Relaxed structures from a DFT study of gaseous SiH2(C2H4); name: (ethylene)dihydridosilicon

They can include metastable forms and fragments. An ion may have rearranged or come apart. Learned potentials proposed many of the starting structures.

The neutral form of SiH2(C2H4) (2 C, 6 H and 1 Si atoms, singlet), relaxed in ωB97X-D3(BJ):
9
pbc="F F F"
Si -0.19 -0.618 0.891
H -1.548 -0.901 1.394
H 0.891 -1.234 1.684
C 0.132 0.955 -0.013
C 0.065 -0.316 -0.909
H 1.105 1.429 0.065
H -0.673 1.671 -0.148
H 0.998 -0.615 -1.376
H -0.779 -0.373 -1.588

The cation of SiH2(C2H4) (2 C, 6 H and 1 Si atoms, charge +1, doublet), relaxed in ωB97X-D3(BJ):
9
pbc="F F F"
Si -0.193 -0.653 0.935
H -1.578 -0.867 1.357
H 0.961 -1.218 1.635
C 0.152 0.978 -0.154
C 0.082 -0.188 -0.98
H 1.12 1.385 0.129
H -0.71 1.637 -0.072
H 0.997 -0.664 -1.324
H -0.833 -0.411 -1.525

The anion of SiH2(C2H4) (2 C, 6 H and 1 Si atoms, charge -1, doublet), relaxed in ωB97X-D3(BJ):
9
pbc="F F F"
Si -0.628 -1.054 1.116
H 0.542 -1.914 0.613
H -1.56 -1.376 -0.063
C 0.037 0.709 0.451
C 0.455 0.596 -0.946
H 0.854 0.994 1.123
H -0.788 1.415 0.597
H -0.307 0.53 -1.718
H 1.395 0.099 -1.173

The neutral form of SiH(C2H4) (2 C, 5 H and 1 Si atoms, doublet), relaxed in ωB97X-D3(BJ):
8
pbc="F F F"
Si 0.216 0.104 -1.337
H 0.999 -1.029 -1.908
C 0.515 0.536 0.434
C -0.811 -0.242 0.159
H 1.285 0.006 0.988
H 0.383 1.557 0.779
H -1.719 0.323 0.342
H -0.868 -1.256 0.542

The anion of SiH(C2H4) (2 C, 5 H and 1 Si atoms, charge -1, singlet), relaxed in ωB97X-D3(BJ):
8
pbc="F F F"
Si 0.326 -0.027 -1.478
H 1.075 -1.364 -1.273
C 0.484 0.578 0.354
C -0.808 -0.187 0.083
H 1.188 0.102 1.035
H 0.375 1.642 0.563
H -1.727 0.398 0.123
H -0.914 -1.143 0.593
